Relaxed structures from a DFT study of these cases:
- acetone adsorbed on bare W(110)
- the reaction acetone → C3H5O* + H* (by C-H scission) on bare W(110)

They can include metastable forms and reference structures, such as a clean host or a free molecule. Learned potentials proposed many of the starting structures, and made any amorphous part.

A slab (C3H6OW64), relaxed in r2SCAN+rVV10 with the first 32 atoms held:
74
Lattice="10.9511 0 0 -3.6504 10.3248 0 0 0 25" pbc="T T F"
W 0.913 1.291 6
W 3.65 1.291 6
W 6.388 1.291 6
W 9.126 1.291 6
W 0 3.872 6
W 2.738 3.872 6
W 5.476 3.872 6
W 8.213 3.872 6
W -0.913 6.453 6
W 1.825 6.453 6
W 4.563 6.453 6
W 7.301 6.453 6
W -1.825 9.034 6
W 0.913 9.034 6
W 3.65 9.034 6
W 6.388 9.034 6
W 0 0 8.235
W 2.738 0 8.235
W 5.476 0 8.235
W 8.213 0 8.235
W -0.913 2.581 8.235
W 1.825 2.581 8.235
W 4.563 2.581 8.235
W 7.301 2.581 8.235
W -1.825 5.162 8.235
W 0.913 5.162 8.235
W 3.65 5.162 8.235
W 6.388 5.162 8.235
W -2.738 7.744 8.235
W 0 7.744 8.235
W 2.738 7.744 8.235
W 5.476 7.744 8.235
W 0.909 1.293 10.479
W 3.64 1.279 10.455
W 6.377 1.305 10.492
W 9.124 1.291 10.47
W -0.003 3.869 10.47
W 2.745 3.864 10.487
W 5.478 3.88 10.488
W 8.208 3.873 10.488
W -0.914 6.453 10.48
W 1.828 6.45 10.475
W 4.565 6.452 10.486
W 7.3 6.467 10.463
W -1.827 9.033 10.482
W 0.913 9.035 10.476
W 3.65 9.037 10.472
W 6.386 9.035 10.479
W 2.734 0.006 12.628
W 8.205 0.01 12.638
W 1.818 2.58 12.631
W 10.022 2.59 12.643
W -1.808 5.17 12.625
W 0.901 5.155 12.644
W 5.482 7.733 12.638
W 8.205 7.741 12.639
W -0.007 7.751 12.641
W 2.736 7.759 12.641
W 1.819 10.323 12.631
W 7.293 10.324 12.642
W 7.355 2.546 12.671
W 3.579 5.216 12.658
W 6.374 5.184 12.679
W 4.526 2.564 12.754
O 6.161 3.596 14.071
C 4.953 3.102 14.817
H 4.032 5.126 14.814
H 6.019 1.303 15.373
C 4.277 4.268 15.482
C 5.382 2.066 15.825
H 3.34 3.941 15.931
H 4.495 1.569 16.22
H 4.917 4.717 16.254
H 5.925 2.529 16.659

A slab (C3H6OW64), relaxed in r2SCAN+rVV10 with the first 32 atoms held:
74
Lattice="10.9511 0 0 -3.6504 10.3248 0 0 0 25" pbc="T T F"
W 0.913 1.291 6
W 3.65 1.291 6
W 6.388 1.291 6
W 9.126 1.291 6
W 0 3.872 6
W 2.738 3.872 6
W 5.476 3.872 6
W 8.213 3.872 6
W -0.913 6.453 6
W 1.825 6.453 6
W 4.563 6.453 6
W 7.301 6.453 6
W -1.825 9.034 6
W 0.913 9.034 6
W 3.65 9.034 6
W 6.388 9.034 6
W 0 0 8.235
W 2.738 0 8.235
W 5.476 0 8.235
W 8.213 0 8.235
W -0.913 2.581 8.235
W 1.825 2.581 8.235
W 4.563 2.581 8.235
W 7.301 2.581 8.235
W -1.825 5.162 8.235
W 0.913 5.162 8.235
W 3.65 5.162 8.235
W 6.388 5.162 8.235
W -2.738 7.744 8.235
W 0 7.744 8.235
W 2.738 7.744 8.235
W 5.476 7.744 8.235
W 0.913 1.291 10.476
W 3.643 1.276 10.455
W 6.379 1.296 10.487
W 9.122 1.292 10.475
W 0.004 3.872 10.472
W 2.755 3.866 10.492
W 5.483 3.878 10.488
W 8.212 3.874 10.485
W 4.566 6.447 10.488
W -0.911 6.451 10.479
W 1.826 6.451 10.47
W 7.315 6.458 10.463
W -1.825 9.032 10.482
W 0.917 9.032 10.479
W 3.649 9.031 10.47
W 6.389 9.033 10.48
W -0.898 2.585 12.64
W 1.825 2.574 12.631
W 0.925 5.157 12.638
W 9.114 5.166 12.638
W 0.002 7.736 12.643
W 2.752 7.73 12.643
W 8.215 7.735 12.639
W 5.477 7.762 12.624
W -3.641 10.321 12.64
W -0.905 10.323 12.628
W 1.827 10.316 12.631
W 4.56 10.311 12.644
W 7.375 2.532 12.66
W 3.599 5.2 12.672
W 6.413 5.159 12.679
W 4.56 2.54 12.752
O 4.991 4.431 14.074
H 7.148 2.935 14.806
C 4.932 3.123 14.814
H 2.878 3.517 15.374
C 6.258 2.876 15.475
C 3.813 3.177 15.825
H 6.266 1.882 15.924
H 3.647 2.174 16.221
H 6.469 3.628 16.247
H 4.067 3.846 16.657

A slab (C3H6OW64), relaxed in r2SCAN+rVV10 with the first 32 atoms held:
74
Lattice="10.9511 0 0 -3.6504 10.3248 0 0 0 25" pbc="T T F"
W 0.913 1.291 6
W 3.65 1.291 6
W 6.388 1.291 6
W 9.126 1.291 6
W 0 3.872 6
W 2.738 3.872 6
W 5.476 3.872 6
W 8.213 3.872 6
W -0.913 6.453 6
W 1.825 6.453 6
W 4.563 6.453 6
W 7.301 6.453 6
W -1.825 9.034 6
W 0.913 9.034 6
W 3.65 9.034 6
W 6.388 9.034 6
W 0 0 8.235
W 2.738 0 8.235
W 5.476 0 8.235
W 8.213 0 8.235
W -0.913 2.581 8.235
W 1.825 2.581 8.235
W 4.563 2.581 8.235
W 7.301 2.581 8.235
W -1.825 5.162 8.235
W 0.913 5.162 8.235
W 3.65 5.162 8.235
W 6.388 5.162 8.235
W -2.738 7.744 8.235
W 0 7.744 8.235
W 2.738 7.744 8.235
W 5.476 7.744 8.235
W 7.314 6.479 10.445
W 0.9 1.29 10.471
W 3.642 1.273 10.458
W 6.379 1.303 10.494
W 9.107 1.3 10.481
W -0.003 3.871 10.469
W 2.75 3.865 10.487
W 5.469 3.877 10.505
W 8.2 3.878 10.49
W 1.844 6.439 10.482
W 4.573 6.445 10.493
W -0.903 6.456 10.475
W -1.823 9.038 10.482
W 0.917 9.025 10.474
W 3.651 9.036 10.473
W 6.382 9.041 10.48
W 8.189 0.027 12.645
W 10.936 0.007 12.646
W 1.778 2.555 12.621
W 10.004 2.608 12.639
W 0.935 5.139 12.638
W -1.78 5.191 12.619
W 0.008 7.74 12.645
W 2.753 7.733 12.628
W -2.737 7.755 12.634
W 5.487 7.756 12.626
W -0.927 10.299 12.618
W 1.827 10.286 12.614
W 4.46 2.502 12.7
W 7.303 2.612 12.707
W 6.464 5.251 12.657
W 3.659 5.137 12.751
O 6.317 3.923 14.245
C 4.882 3.854 14.496
H 4.622 1.613 14.599
H 3.705 5.793 14.754
C 4.608 2.553 15.233
C 4.367 5.047 15.291
H 5.205 5.654 15.636
H 3.635 2.565 15.718
H 5.419 2.367 15.945
H 3.758 4.721 16.134

A slab (C3H6OW64), relaxed in r2SCAN+rVV10 with the first 32 atoms held:
74
Lattice="10.9511 0 0 -3.6504 10.3248 0 0 0 25" pbc="T T F"
W 0.913 1.291 6
W 3.65 1.291 6
W 6.388 1.291 6
W 9.126 1.291 6
W 0 3.872 6
W 2.738 3.872 6
W 5.476 3.872 6
W 8.213 3.872 6
W -0.913 6.453 6
W 1.825 6.453 6
W 4.563 6.453 6
W 7.301 6.453 6
W -1.825 9.034 6
W 0.913 9.034 6
W 3.65 9.034 6
W 6.388 9.034 6
W 0 0 8.235
W 2.738 0 8.235
W 5.476 0 8.235
W 8.213 0 8.235
W -0.913 2.581 8.235
W 1.825 2.581 8.235
W 4.563 2.581 8.235
W 7.301 2.581 8.235
W -1.825 5.162 8.235
W 0.913 5.162 8.235
W 3.65 5.162 8.235
W 6.388 5.162 8.235
W -2.738 7.744 8.235
W 0 7.744 8.235
W 2.738 7.744 8.235
W 5.476 7.744 8.235
W 0.912 1.287 10.48
W 3.656 1.279 10.465
W 6.385 1.291 10.48
W 9.126 1.291 10.479
W 0.001 3.877 10.475
W 2.741 3.859 10.468
W 5.465 3.879 10.502
W 8.213 3.875 10.481
W 1.832 6.448 10.479
W -0.909 6.452 10.475
W 4.576 6.455 10.468
W 7.313 6.452 10.466
W -1.824 9.033 10.481
W 0.914 9.032 10.475
W 3.645 9.032 10.475
W 6.391 9.036 10.48
W 2.75 0.003 12.635
W 5.477 0.018 12.643
W 7.366 2.535 12.639
W -0.907 2.577 12.647
W 1.82 2.576 12.614
W 0.905 5.162 12.636
W 9.11 5.154 12.643
W -0.001 7.743 12.64
W 8.214 7.73 12.635
W 2.735 7.751 12.636
W 5.477 7.751 12.614
W -3.64 10.317 12.645
W 4.568 10.321 12.647
W 4.578 2.555 12.68
W 3.599 5.199 12.723
W 6.418 5.156 12.68
O 4.969 4.231 14.071
C 3.932 4.963 14.877
H 5.326 6.601 15.15
H 2.855 3.102 15.151
C 3.155 3.988 15.72
C 4.591 6.022 15.72
H 2.246 4.471 16.084
H 3.832 6.717 16.083
H 3.743 3.658 16.586
H 5.099 5.578 16.586

A slab (C3H6OW64), relaxed in r2SCAN+rVV10 with the first 32 atoms held:
74
Lattice="10.9511 0 0 -3.6504 10.3248 0 0 0 25" pbc="T T F"
W 0.913 1.291 6
W 3.65 1.291 6
W 6.388 1.291 6
W 9.126 1.291 6
W 0 3.872 6
W 2.738 3.872 6
W 5.476 3.872 6
W 8.213 3.872 6
W -0.913 6.453 6
W 1.825 6.453 6
W 4.563 6.453 6
W 7.301 6.453 6
W -1.825 9.034 6
W 0.913 9.034 6
W 3.65 9.034 6
W 6.388 9.034 6
W 0 0 8.235
W 2.738 0 8.235
W 5.476 0 8.235
W 8.213 0 8.235
W -0.913 2.581 8.235
W 1.825 2.581 8.235
W 4.563 2.581 8.235
W 7.301 2.581 8.235
W -1.825 5.162 8.235
W 0.913 5.162 8.235
W 3.65 5.162 8.235
W 6.388 5.162 8.235
W -2.738 7.744 8.235
W 0 7.744 8.235
W 2.738 7.744 8.235
W 5.476 7.744 8.235
W 0.903 1.29 10.47
W 3.642 1.278 10.463
W 6.378 1.301 10.496
W 9.108 1.297 10.477
W -0.002 3.87 10.467
W 2.751 3.87 10.493
W 5.476 3.874 10.501
W 8.202 3.875 10.489
W 1.839 6.444 10.48
W 4.571 6.447 10.487
W -0.906 6.454 10.477
W 7.309 6.476 10.451
W -1.823 9.037 10.481
W 0.916 9.025 10.477
W 3.652 9.035 10.474
W 6.383 9.04 10.478
W 8.19 0.022 12.643
W 10.937 0.007 12.64
W 1.785 2.558 12.625
W 10.008 2.608 12.637
W 0.935 5.139 12.64
W -1.781 5.189 12.618
W 0.005 7.739 12.647
W 2.755 7.713 12.638
W 5.477 7.748 12.627
W -2.739 7.753 12.633
W -0.924 10.3 12.623
W 1.824 10.287 12.613
W 4.457 2.522 12.728
W 7.313 2.6 12.702
W 3.647 5.119 12.705
W 6.448 5.234 12.658
O 6.402 3.89 14.243
H 4.571 1.621 14.562
C 4.974 3.88 14.553
C 4.65 2.551 15.219
H 5.081 5.943 15.271
C 4.665 4.982 15.566
H 3.585 5.099 15.696
H 3.704 2.607 15.752
H 5.477 2.281 15.883
H 5.097 4.699 16.533

A slab (C3H6OW64), relaxed in r2SCAN+rVV10 with the first 32 atoms held:
74
Lattice="10.9511 0 0 -3.6504 10.3248 0 0 0 25" pbc="T T F"
W 0.913 1.291 6
W 3.65 1.291 6
W 6.388 1.291 6
W 9.126 1.291 6
W 0 3.872 6
W 2.738 3.872 6
W 5.476 3.872 6
W 8.213 3.872 6
W -0.913 6.453 6
W 1.825 6.453 6
W 4.563 6.453 6
W 7.301 6.453 6
W -1.825 9.034 6
W 0.913 9.034 6
W 3.65 9.034 6
W 6.388 9.034 6
W 0 0 8.235
W 2.738 0 8.235
W 5.476 0 8.235
W 8.213 0 8.235
W -0.913 2.581 8.235
W 1.825 2.581 8.235
W 4.563 2.581 8.235
W 7.301 2.581 8.235
W -1.825 5.162 8.235
W 0.913 5.162 8.235
W 3.65 5.162 8.235
W 6.388 5.162 8.235
W -2.738 7.744 8.235
W 0 7.744 8.235
W 2.738 7.744 8.235
W 5.476 7.744 8.235
W 0.907 1.292 10.486
W 3.638 1.278 10.46
W 6.384 1.297 10.473
W 9.124 1.293 10.473
W -0.003 3.874 10.475
W 2.731 3.874 10.485
W 5.459 3.873 10.481
W 8.204 3.879 10.485
W -0.911 6.449 10.478
W 1.829 6.447 10.477
W 4.567 6.444 10.503
W 7.307 6.466 10.462
W -1.824 9.036 10.487
W 0.912 9.034 10.475
W 3.649 9.04 10.464
W 6.381 9.036 10.484
W 8.202 0.019 12.639
W 7.317 2.552 12.645
W 10.015 2.607 12.643
W 0.912 5.161 12.648
W 9.121 5.166 12.647
W -2.724 7.742 12.628
W -0.005 7.749 12.644
W 2.725 7.779 12.631
W 5.486 7.803 12.624
W -0.904 10.323 12.642
W 1.825 10.315 12.626
W 10.941 0.009 12.67
W 1.814 2.605 12.654
W 4.566 2.577 12.651
W 3.593 5.206 12.715
W 6.409 5.159 12.723
H 1.461 0.904 13.737
O 4.918 5.563 14.344
C 5.925 3.406 14.36
H 4.909 2.921 14.636
C 5.98 4.811 14.806
H 6.714 2.817 14.873
H 6.796 6.352 16.017
C 6.62 5.277 16.065
H 7.577 4.774 16.209
H 5.977 5.065 16.927
